Relaxed structures from a DFT study of these cases:
- the reaction pyridine → C5H4N* + H* (by C-H scission) on bare Cu(111)
- pyridine adsorbed on bare Cu(111)

They can include metastable forms and reference structures, such as a clean host or a free molecule. Learned potentials proposed many of the starting structures, and made any amorphous part.

A slab (C5Cu64H5N), relaxed in r2SCAN+rVV10 with the first 32 atoms held:
75
Lattice="10.07 0 0 -5.035 8.7209 0 0 0 25" pbc="T T F"
Cu 0 1.454 6
Cu 2.518 1.454 6
Cu 5.035 1.454 6
Cu 7.552 1.454 6
Cu -1.259 3.634 6
Cu 1.259 3.634 6
Cu 3.776 3.634 6
Cu 6.294 3.634 6
Cu -2.518 5.814 6
Cu 0 5.814 6
Cu 2.518 5.814 6
Cu 5.035 5.814 6
Cu -3.776 7.994 6
Cu -1.259 7.994 6
Cu 1.259 7.994 6
Cu 3.776 7.994 6
Cu 1.259 0.727 8.056
Cu 3.776 0.727 8.056
Cu 6.294 0.727 8.056
Cu 8.811 0.727 8.056
Cu 0 2.907 8.056
Cu 2.518 2.907 8.056
Cu 5.035 2.907 8.056
Cu 7.552 2.907 8.056
Cu -1.259 5.087 8.056
Cu 1.259 5.087 8.056
Cu 3.776 5.087 8.056
Cu 6.294 5.087 8.056
Cu -2.518 7.267 8.056
Cu 0 7.267 8.056
Cu 2.518 7.267 8.056
Cu 5.035 7.267 8.056
Cu 2.508 0.003 10.096
Cu 5.024 0.005 10.094
Cu 7.548 0.004 10.089
Cu 10.063 0.005 10.096
Cu 1.249 2.184 10.096
Cu 3.768 2.184 10.1
Cu 6.286 2.184 10.099
Cu 8.805 2.18 10.09
Cu -0.007 4.386 10.135
Cu 2.509 4.362 10.095
Cu 5.026 4.365 10.099
Cu 7.543 4.364 10.091
Cu -1.249 6.536 10.135
Cu 1.233 6.535 10.133
Cu 3.77 6.548 10.089
Cu 6.283 6.549 10.09
Cu -0.011 1.456 12.135
Cu 2.506 1.458 12.142
Cu 5.024 1.464 12.14
Cu 7.543 1.458 12.141
Cu -1.287 3.615 12.105
Cu 1.262 3.622 12.126
Cu 3.77 3.636 12.14
Cu 6.278 3.636 12.137
Cu -2.559 5.816 12.105
Cu 2.538 5.814 12.106
Cu 5.024 5.821 12.141
Cu -3.789 8 12.136
Cu -1.277 8.02 12.126
Cu 1.259 8.028 12.105
Cu 3.768 8.001 12.132
Cu -0.011 5.82 12.318
N -0.011 5.83 14.388
H -1.799 4.804 14.491
H 1.776 6.858 14.483
C -1.011 5.265 15.082
C 0.983 6.41 15.077
C -1.054 5.259 16.465
C 1.015 6.447 16.46
H -1.887 4.787 16.968
H 1.844 6.93 16.96
C -0.022 5.861 17.172
H -0.026 5.873 18.255

A slab (C5Cu64H5N), relaxed in r2SCAN+rVV10 with the first 32 atoms held:
75
Lattice="10.07 0 0 -5.035 8.7209 0 0 0 25" pbc="T T F"
Cu 0 1.454 6
Cu 2.518 1.454 6
Cu 5.035 1.454 6
Cu 7.552 1.454 6
Cu -1.259 3.634 6
Cu 1.259 3.634 6
Cu 3.776 3.634 6
Cu 6.294 3.634 6
Cu -2.518 5.814 6
Cu 0 5.814 6
Cu 2.518 5.814 6
Cu 5.035 5.814 6
Cu -3.776 7.994 6
Cu -1.259 7.994 6
Cu 1.259 7.994 6
Cu 3.776 7.994 6
Cu 1.259 0.727 8.056
Cu 3.776 0.727 8.056
Cu 6.294 0.727 8.056
Cu 8.811 0.727 8.056
Cu 0 2.907 8.056
Cu 2.518 2.907 8.056
Cu 5.035 2.907 8.056
Cu 7.552 2.907 8.056
Cu -1.259 5.087 8.056
Cu 1.259 5.087 8.056
Cu 3.776 5.087 8.056
Cu 6.294 5.087 8.056
Cu -2.518 7.267 8.056
Cu 0 7.267 8.056
Cu 2.518 7.267 8.056
Cu 5.035 7.267 8.056
Cu 2.507 0.004 10.093
Cu 5.025 0.006 10.091
Cu 7.551 0.005 10.086
Cu 10.063 0.003 10.097
Cu 1.249 2.184 10.093
Cu 3.767 2.185 10.1
Cu 6.287 2.185 10.1
Cu 8.806 2.18 10.086
Cu -0.007 4.385 10.133
Cu 2.51 4.365 10.097
Cu 5.027 4.366 10.1
Cu 7.542 4.367 10.092
Cu -1.249 6.535 10.137
Cu 1.234 6.534 10.134
Cu 3.768 6.547 10.095
Cu 6.286 6.547 10.095
Cu -0.01 1.457 12.133
Cu 2.506 1.459 12.141
Cu 5.025 1.465 12.138
Cu 7.544 1.458 12.14
Cu -1.29 3.613 12.095
Cu 1.265 3.619 12.117
Cu 3.77 3.637 12.14
Cu 6.279 3.637 12.14
Cu -2.55 5.815 12.123
Cu 2.53 5.817 12.124
Cu 5.025 5.821 12.142
Cu -3.788 8.001 12.136
Cu -1.278 8.025 12.116
Cu 1.263 8.031 12.095
Cu 3.769 8.002 12.135
Cu -0.01 5.82 12.32
N -0.007 5.817 14.39
H -0.75 3.894 14.491
H 0.738 7.74 14.493
C -0.429 4.748 15.082
C 0.403 6.89 15.083
C -0.459 4.713 16.466
C 0.406 6.936 16.466
H -0.812 3.821 16.966
H 0.749 7.831 16.967
C -0.035 5.827 17.175
H -0.047 5.832 18.258

A slab (C5Cu64H5N), relaxed in r2SCAN+rVV10 with the first 32 atoms held:
75
Lattice="10.07 0 0 -5.035 8.7209 0 0 0 25" pbc="T T F"
Cu 0 1.454 6
Cu 2.518 1.454 6
Cu 5.035 1.454 6
Cu 7.552 1.454 6
Cu -1.259 3.634 6
Cu 1.259 3.634 6
Cu 3.776 3.634 6
Cu 6.294 3.634 6
Cu -2.518 5.814 6
Cu 0 5.814 6
Cu 2.518 5.814 6
Cu 5.035 5.814 6
Cu -3.776 7.994 6
Cu -1.259 7.994 6
Cu 1.259 7.994 6
Cu 3.776 7.994 6
Cu 1.259 0.727 8.056
Cu 3.776 0.727 8.056
Cu 6.294 0.727 8.056
Cu 8.811 0.727 8.056
Cu 0 2.907 8.056
Cu 2.518 2.907 8.056
Cu 5.035 2.907 8.056
Cu 7.552 2.907 8.056
Cu -1.259 5.087 8.056
Cu 1.259 5.087 8.056
Cu 3.776 5.087 8.056
Cu 6.294 5.087 8.056
Cu -2.518 7.267 8.056
Cu 0 7.267 8.056
Cu 2.518 7.267 8.056
Cu 5.035 7.267 8.056
Cu 2.507 0.004 10.094
Cu 5.027 0.005 10.096
Cu 7.546 0.004 10.095
Cu 10.062 0.006 10.097
Cu 1.249 2.183 10.094
Cu 3.768 2.184 10.1
Cu 6.286 2.184 10.1
Cu 8.805 2.183 10.095
Cu -0.008 4.386 10.137
Cu 2.509 4.362 10.091
Cu 5.027 4.365 10.099
Cu 7.545 4.361 10.092
Cu -1.249 6.536 10.133
Cu 1.232 6.536 10.133
Cu 3.771 6.549 10.086
Cu 6.282 6.55 10.087
Cu -0.01 1.456 12.137
Cu 2.506 1.458 12.143
Cu 5.025 1.463 12.14
Cu 7.543 1.458 12.142
Cu -1.285 3.621 12.122
Cu 1.264 3.619 12.119
Cu 3.771 3.635 12.139
Cu 6.278 3.635 12.139
Cu -2.562 5.814 12.095
Cu 2.542 5.815 12.095
Cu 5.025 5.821 12.14
Cu -3.789 8 12.135
Cu -1.278 8.023 12.119
Cu 1.257 8.02 12.121
Cu 3.769 8 12.135
Cu -0.011 5.819 12.319
N -0.008 5.824 14.39
H 2.046 5.642 14.491
H -2.062 6.011 14.492
C 1.136 5.711 15.082
C -1.153 5.917 15.082
C 1.177 5.679 16.464
C -1.198 5.894 16.466
H 2.132 5.583 16.965
H -2.154 5.973 16.968
C -0.011 5.772 17.174
H -0.013 5.749 18.256

A slab (C5Cu64H5N), relaxed in r2SCAN+rVV10 with the first 32 atoms held:
75
Lattice="10.07 0 0 -5.035 8.7209 0 0 0 25" pbc="T T F"
Cu 0 1.454 6
Cu 2.518 1.454 6
Cu 5.035 1.454 6
Cu 7.552 1.454 6
Cu -1.259 3.634 6
Cu 1.259 3.634 6
Cu 3.776 3.634 6
Cu 6.294 3.634 6
Cu -2.518 5.814 6
Cu 0 5.814 6
Cu 2.518 5.814 6
Cu 5.035 5.814 6
Cu -3.776 7.994 6
Cu -1.259 7.994 6
Cu 1.259 7.994 6
Cu 3.776 7.994 6
Cu 1.259 0.727 8.056
Cu 3.776 0.727 8.056
Cu 6.294 0.727 8.056
Cu 8.811 0.727 8.056
Cu 0 2.907 8.056
Cu 2.518 2.907 8.056
Cu 5.035 2.907 8.056
Cu 7.552 2.907 8.056
Cu -1.259 5.087 8.056
Cu 1.259 5.087 8.056
Cu 3.776 5.087 8.056
Cu 6.294 5.087 8.056
Cu -2.518 7.267 8.056
Cu 0 7.267 8.056
Cu 2.518 7.267 8.056
Cu 5.035 7.267 8.056
Cu 7.543 0.006 10.095
Cu 10.06 0.006 10.093
Cu 1.244 2.184 10.086
Cu 3.77 2.185 10.092
Cu 6.286 2.183 10.095
Cu 8.8 2.183 10.096
Cu -0.012 4.359 10.086
Cu 2.508 4.364 10.1
Cu 5.027 4.364 10.101
Cu 7.545 4.362 10.094
Cu 1.252 6.546 10.092
Cu 3.768 6.545 10.101
Cu 6.284 6.544 10.095
Cu -1.269 6.564 10.132
Cu -2.51 8.713 10.133
Cu -0.028 8.714 10.138
Cu -0.014 1.46 12.134
Cu 2.494 1.491 12.095
Cu 5.03 1.48 12.122
Cu 7.543 1.459 12.136
Cu -1.27 3.635 12.134
Cu 1.246 3.637 12.14
Cu 3.766 3.644 12.14
Cu 6.284 3.638 12.143
Cu -2.544 5.8 12.119
Cu 0.01 5.791 12.095
Cu 2.512 5.816 12.14
Cu 5.02 5.817 12.142
Cu -3.813 7.995 12.117
Cu 1.271 7.994 12.122
Cu 3.765 8.001 12.143
Cu -1.271 7.998 12.319
N -1.309 7.974 14.389
H 2.632 1.002 14.491
H -0.215 6.226 14.492
C 3.077 0.203 15.079
C -0.739 6.976 15.08
C 2.963 0.183 16.459
C -0.809 6.881 16.459
H 2.421 0.976 16.958
H -0.334 6.048 16.959
C -1.491 7.861 17.166
H -1.569 7.813 18.245

A slab (C5Cu64H5N), relaxed in r2SCAN+rVV10 with the first 32 atoms held:
75
Lattice="10.07 0 0 -5.035 8.7209 0 0 0 25" pbc="T T F"
Cu 0 1.454 6
Cu 2.518 1.454 6
Cu 5.035 1.454 6
Cu 7.552 1.454 6
Cu -1.259 3.634 6
Cu 1.259 3.634 6
Cu 3.776 3.634 6
Cu 6.294 3.634 6
Cu -2.518 5.814 6
Cu 0 5.814 6
Cu 2.518 5.814 6
Cu 5.035 5.814 6
Cu -3.776 7.994 6
Cu -1.259 7.994 6
Cu 1.259 7.994 6
Cu 3.776 7.994 6
Cu 1.259 0.727 8.056
Cu 3.776 0.727 8.056
Cu 6.294 0.727 8.056
Cu 8.811 0.727 8.056
Cu 0 2.907 8.056
Cu 2.518 2.907 8.056
Cu 5.035 2.907 8.056
Cu 7.552 2.907 8.056
Cu -1.259 5.087 8.056
Cu 1.259 5.087 8.056
Cu 3.776 5.087 8.056
Cu 6.294 5.087 8.056
Cu -2.518 7.267 8.056
Cu 0 7.267 8.056
Cu 2.518 7.267 8.056
Cu 5.035 7.267 8.056
Cu 2.508 0.004 10.096
Cu 5.024 0.006 10.094
Cu 7.548 0.005 10.089
Cu 10.063 0.006 10.096
Cu 1.249 2.185 10.096
Cu 3.767 2.185 10.1
Cu 6.286 2.184 10.099
Cu 8.805 2.181 10.09
Cu -0.007 4.386 10.135
Cu 2.509 4.362 10.095
Cu 5.026 4.366 10.099
Cu 7.544 4.364 10.091
Cu -1.249 6.536 10.135
Cu 1.233 6.535 10.133
Cu 3.77 6.548 10.089
Cu 6.283 6.549 10.089
Cu -0.011 1.457 12.135
Cu 2.506 1.458 12.141
Cu 5.024 1.464 12.14
Cu 7.543 1.458 12.141
Cu -1.286 3.615 12.107
Cu 1.262 3.623 12.126
Cu 3.77 3.636 12.14
Cu 6.278 3.636 12.137
Cu -2.56 5.816 12.103
Cu 2.538 5.814 12.104
Cu 5.024 5.821 12.14
Cu -3.79 8.001 12.135
Cu -1.278 8.02 12.125
Cu 1.258 8.028 12.106
Cu 3.768 8.001 12.131
Cu -0.011 5.819 12.318
N -0.013 5.839 14.387
H -1.867 4.94 14.493
H 1.842 6.741 14.48
C -1.053 5.355 15.082
C 1.016 6.358 15.075
C -1.105 5.374 16.465
C 1.042 6.413 16.458
H -1.973 4.969 16.969
H 1.901 6.845 16.955
C -0.038 5.913 17.171
H -0.05 5.945 18.253

A slab (C5Cu64H5N), relaxed in r2SCAN+rVV10 with the first 32 atoms held:
75
Lattice="10.07 0 0 -5.035 8.7209 0 0 0 25" pbc="T T F"
Cu 0 1.454 6
Cu 2.518 1.454 6
Cu 5.035 1.454 6
Cu 7.552 1.454 6
Cu -1.259 3.634 6
Cu 1.259 3.634 6
Cu 3.776 3.634 6
Cu 6.294 3.634 6
Cu -2.518 5.814 6
Cu 0 5.814 6
Cu 2.518 5.814 6
Cu 5.035 5.814 6
Cu -3.776 7.994 6
Cu -1.259 7.994 6
Cu 1.259 7.994 6
Cu 3.776 7.994 6
Cu 1.259 0.727 8.056
Cu 3.776 0.727 8.056
Cu 6.294 0.727 8.056
Cu 8.811 0.727 8.056
Cu 0 2.907 8.056
Cu 2.518 2.907 8.056
Cu 5.035 2.907 8.056
Cu 7.552 2.907 8.056
Cu -1.259 5.087 8.056
Cu 1.259 5.087 8.056
Cu 3.776 5.087 8.056
Cu 6.294 5.087 8.056
Cu -2.518 7.267 8.056
Cu 0 7.267 8.056
Cu 2.518 7.267 8.056
Cu 5.035 7.267 8.056
Cu -0.003 0.005 10.089
Cu 2.51 0.003 10.096
Cu 5.023 0.005 10.09
Cu 7.544 0.006 10.091
Cu 1.253 2.182 10.089
Cu 3.767 2.182 10.089
Cu 6.285 2.185 10.099
Cu 8.804 2.185 10.099
Cu -0.01 4.367 10.095
Cu 2.51 4.385 10.133
Cu 5.029 4.367 10.095
Cu 7.545 4.366 10.1
Cu -1.266 6.547 10.096
Cu 1.268 6.534 10.136
Cu 3.751 6.534 10.135
Cu 6.285 6.547 10.096
Cu -0.008 1.459 12.141
Cu 2.508 1.457 12.132
Cu 5.024 1.459 12.141
Cu 7.543 1.466 12.137
Cu -1.273 3.638 12.14
Cu 1.229 3.617 12.105
Cu 3.787 3.616 12.106
Cu 6.289 3.637 12.14
Cu -2.527 5.821 12.142
Cu -0.031 5.816 12.126
Cu 5.047 5.816 12.126
Cu -3.784 8.002 12.136
Cu -1.27 8.002 12.136
Cu 1.236 8.028 12.106
Cu 3.779 8.028 12.104
Cu 2.507 5.82 12.319
N 2.516 5.813 14.388
H 2.506 3.751 14.479
H 2.527 7.874 14.496
C 2.516 4.661 15.075
C 2.527 6.96 15.084
C 2.526 4.612 16.458
C 2.538 6.997 16.468
H 2.525 3.651 16.955
H 2.547 7.953 16.973
C 2.538 5.801 17.172
H 2.546 5.796 18.256

A slab (C5Cu64H5N), relaxed in r2SCAN+rVV10 with the first 32 atoms held:
75
Lattice="10.07 0 0 -5.035 8.7209 0 0 0 25" pbc="T T F"
Cu 0 1.454 6
Cu 2.518 1.454 6
Cu 5.035 1.454 6
Cu 7.552 1.454 6
Cu -1.259 3.634 6
Cu 1.259 3.634 6
Cu 3.776 3.634 6
Cu 6.294 3.634 6
Cu -2.518 5.814 6
Cu 0 5.814 6
Cu 2.518 5.814 6
Cu 5.035 5.814 6
Cu -3.776 7.994 6
Cu -1.259 7.994 6
Cu 1.259 7.994 6
Cu 3.776 7.994 6
Cu 1.259 0.727 8.056
Cu 3.776 0.727 8.056
Cu 6.294 0.727 8.056
Cu 8.811 0.727 8.056
Cu 0 2.907 8.056
Cu 2.518 2.907 8.056
Cu 5.035 2.907 8.056
Cu 7.552 2.907 8.056
Cu -1.259 5.087 8.056
Cu 1.259 5.087 8.056
Cu 3.776 5.087 8.056
Cu 6.294 5.087 8.056
Cu -2.518 7.267 8.056
Cu 0 7.267 8.056
Cu 2.518 7.267 8.056
Cu 5.035 7.267 8.056
Cu 7.546 0.029 10.118
Cu 1.247 2.188 10.091
Cu 3.764 2.187 10.087
Cu 6.284 2.183 10.081
Cu 8.79 2.195 10.13
Cu -0.016 4.357 10.112
Cu 2.515 4.371 10.083
Cu 5.05 4.361 10.137
Cu 7.544 4.357 10.146
Cu -1.275 6.535 10.104
Cu 1.264 6.545 10.078
Cu 3.786 6.541 10.103
Cu 6.287 6.54 10.067
Cu -2.536 8.713 10.109
Cu -0.005 8.719 10.087
Cu 5.034 8.715 10.106
Cu 0.014 1.44 12.105
Cu 4.967 1.427 12.094
Cu 2.497 1.452 12.134
Cu 1.297 3.644 12.117
Cu 3.75 3.639 12.129
Cu 2.523 5.824 12.126
Cu 0.023 5.858 12.109
Cu -1.256 8.004 12.131
Cu 1.245 7.987 12.125
Cu 3.747 8.015 12.122
Cu 7.481 1.446 12.212
Cu 6.236 3.564 12.204
Cu -1.16 3.708 12.198
Cu 5.034 5.817 12.179
Cu -2.533 5.855 12.152
Cu -3.793 7.989 12.19
H 6.29 6.521 13.137
C 7.141 2.648 13.847
N -1.793 3.388 14.029
H 5.514 1.671 14.857
C 6.417 2.257 14.986
C -1.367 3.745 15.242
H -0.458 4.335 15.275
C 6.853 2.62 16.251
C 8.013 3.376 16.386
H 6.294 2.318 17.129
H -1.687 3.679 17.356
